Relaxed surfaces of SbLiF6 (R-3)

Miller indices refer to the conventional cell with roughly a = 5.1 Å, c = 13.6 Å. A slab's termination, or an adsorbate's site, needn't be the most stable one. Unless it was free, the lattice is the bulk crystal's, which may come from another functional.

A (01-12) slab (18 F, 3 Li and 3 Sb atoms), relaxed in r2SCAN:
24
Lattice="5.0846 0 0 0 5.4041 0 0 0 25.2456" pbc="T T F"
F 0.541 0.509 7.07
F 4.048 2.203 8.436
F 3.523 4.972 8.463
Sb 5.05 0.637 8.834
Li 2.564 3.352 9.033
F 1.469 1.722 9.267
F 0.936 4.466 9.29
F 4.492 0.768 10.647
F 3.178 3.482 10.848
F 1.018 2.606 12.168
F 1.615 5.219 12.168
Li 0 0.93 12.623
Sb 2.542 3.632 12.623
F 3.469 2.046 13.078
F 4.067 4.658 13.078
F 1.906 3.783 14.398
F 0.592 1.093 14.598
F 3.616 0.139 15.979
F 4.148 2.798 15.956
Li 2.521 3.912 16.212
Sb 0.035 1.224 16.411
F 1.562 2.293 16.783
F 1.036 5.062 16.809
F 4.543 1.351 18.176

A (11-26) slab (42 F, 7 Li and 7 Sb atoms), relaxed in r2SCAN:
56
Lattice="7.4201 0 0 -3.4842 8.0882 0 0 0 28.114" pbc="T T F"
F 1.088 4.104 7.051
F 0.464 1.883 8.495
Sb 0.876 3.667 8.847
F -0.989 4.119 8.765
F -2.295 7.156 8.84
F 2.749 3.257 8.982
Li 4.617 3.677 9.247
F 1.285 5.47 9.328
F 4.278 5.138 10.357
F 5.116 2.376 10.531
F 3.004 7.476 10.481
F 0.675 3.333 10.718
Sb -2.599 6.941 10.661
Li 1.153 6.767 10.757
F -0.793 6.382 10.894
F 1.406 0.63 11.059
F 4.303 0.298 11.941
F 3.049 2.661 12.169
F 1.703 5.684 12.222
Li 1.111 2.151 12.271
Sb 4.831 2.064 12.385
F 4.533 6.619 12.512
F 6.633 1.515 12.556
F 5.358 3.841 12.777
F 0.825 3.609 13.646
F -0.432 5.958 13.829
F 1.666 0.949 13.898
Sb 1.355 5.378 14.057
Li 5.065 5.378 14.057
F 4.528 1.719 14.216
F 3.142 4.798 14.285
F 1.886 7.148 14.468
F -2.648 6.916 15.337
F -0.439 1.154 15.558
F 5.598 4.137 15.602
Sb 1.363 0.605 15.729
Li 5.084 0.517 15.843
F 3.146 0.008 15.945
F 1.007 5.073 15.892
F 1.891 2.37 16.173
F 4.789 2.038 17.055
F 3.504 4.375 17.22
Li 1.558 3.99 17.357
F 2.035 7.424 17.396
Sb 5.31 3.816 17.453
F 1.078 0.292 17.583
F -0.294 3.28 17.633
F -1.568 5.619 17.757
F 1.425 5.287 18.786
Li -1.907 7.079 18.867
F -0.039 7.499 19.132
F 5.005 3.601 19.274
F 3.699 6.638 19.349
Sb 1.834 7.089 19.267
F 5.731 0.785 19.619
F 1.622 6.653 21.063

A (11-20) slab (30 F, 5 Li and 5 Sb atoms), relaxed in r2SCAN:
40
Lattice="5.4041 0 0 0.6202 7.3941 0 0 0 27.5188" pbc="T T F"
F 5.002 7.158 6.994
F 2.213 7.038 7.651
F 5.551 1.905 8.131
Sb 5.399 0.029 8.526
Li 0.394 3.633 8.9
F 5.825 5.56 8.994
F 3.839 0.412 9.552
F 2.086 3.281 9.66
F 0.982 0.341 10.132
F 4.644 3.268 10.365
F 3.195 5.478 10.624
Li 2.689 0.011 11.118
Sb 3.028 3.708 11.253
F 2.849 1.916 11.821
F 1.401 4.147 12.112
F 4.979 6.956 12.245
F 4.008 4.144 12.809
F 2.194 6.963 12.801
F 5.531 1.796 13.156
Sb 0 0 13.759
Li 0.31 3.697 13.759
F 0.493 5.598 14.363
F 3.83 0.432 14.718
F 2.016 3.25 14.71
F 1.045 0.438 15.274
F 4.624 3.247 15.407
F 3.175 5.478 15.698
Sb 2.997 3.687 16.265
Li 3.335 7.383 16.401
F 2.829 1.916 16.895
F 1.38 4.126 17.154
F 5.042 7.053 17.387
F 3.938 4.113 17.859
F 2.185 6.982 17.967
F 0.199 1.834 18.525
Li 5.63 3.761 18.619
Sb 0.626 7.365 18.992
F 0.473 5.489 19.388
F 3.811 0.356 19.868
F 1.023 0.236 20.525

A (02-21) slab (60 F, 10 Li and 10 Sb atoms), relaxed in r2SCAN:
80
Lattice="9.5376 0 0 2.7106 9.8013 0 0 0 25.1472" pbc="T T F"
F 3.568 0.946 6.678
F 4.661 5.799 6.687
F 7.229 6.752 6.934
F 6.076 1.877 7.044
Sb 4.657 1.378 8.129
Sb 5.823 6.159 8.092
Li 8.377 7.621 8.117
F 3.957 3.15 8.226
F 6.546 4.447 8.171
F 5.229 7.973 8.169
F 8.05 9.383 8.207
F 8.548 2.29 8.77
F 9.997 7.158 8.818
F 3.232 0.792 9.271
F 1.434 3.297 9.32
F 4.499 5.706 9.382
F 2.839 8.139 9.391
Li 4.486 9.31 9.396
Li 3.069 4.334 9.455
F 7.083 6.689 9.473
F 5.659 1.716 9.718
F 0.678 0.892 10.301
Sb 9.493 2.655 10.326
F 8.822 4.433 10.415
F 2.023 5.775 10.415
Sb 10.922 7.553 10.442
F 10.202 9.301 10.387
F 3.739 3.537 11.044
F 5.115 8.482 11.018
Li 6.43 0.912 11.349
F 8.046 2.066 11.411
F 9.395 6.997 11.413
F 6.205 4.541 11.484
Li 7.846 5.701 11.53
F 7.574 9.429 11.502
F 0.951 2.979 11.915
F 2.337 7.915 12.027
F 6.805 7.09 12.531
F 2.733 0.823 12.616
F 5.471 2.2 12.564
Sb 4.769 3.957 12.574
F 4.066 5.713 12.583
Sb 6.124 8.857 12.574
F 9.911 9.8 13.12
F 8.587 4.934 13.232
Li 1.691 2.212 13.617
F 4.675 8.285 13.646
F 9.68 0.916 13.734
F 3.333 3.372 13.663
F 11.029 5.847 13.736
Li 3.107 7.001 13.799
F 5.799 4.376 14.103
F 7.133 9.233 14.13
Sb 8.153 0.36 14.706
F 7.515 2.139 14.732
F 10.253 3.48 14.732
Sb 9.583 5.258 14.821
F 8.86 7.021 14.846
F 11.584 8.413 14.761
F 3.878 6.198 15.429
F 2.454 1.224 15.674
Li 6.468 3.579 15.692
F 5.039 2.207 15.765
F 8.103 4.616 15.827
Li 7.762 8.404 15.751
F 9.409 9.575 15.756
F 6.305 7.121 15.876
F 9.078 0.755 16.329
F 10.528 5.623 16.377
F 5.581 4.764 16.921
F 4.198 8.331 16.94
Li 1.161 0.292 17.03
F 2.991 3.466 16.976
Sb 4.881 6.535 17.019
F 7.019 9.741 16.978
Sb 3.715 1.754 17.055
F 3.462 6.036 18.103
F 2.309 1.161 18.213
F 4.876 2.114 18.46
F 5.969 6.967 18.469
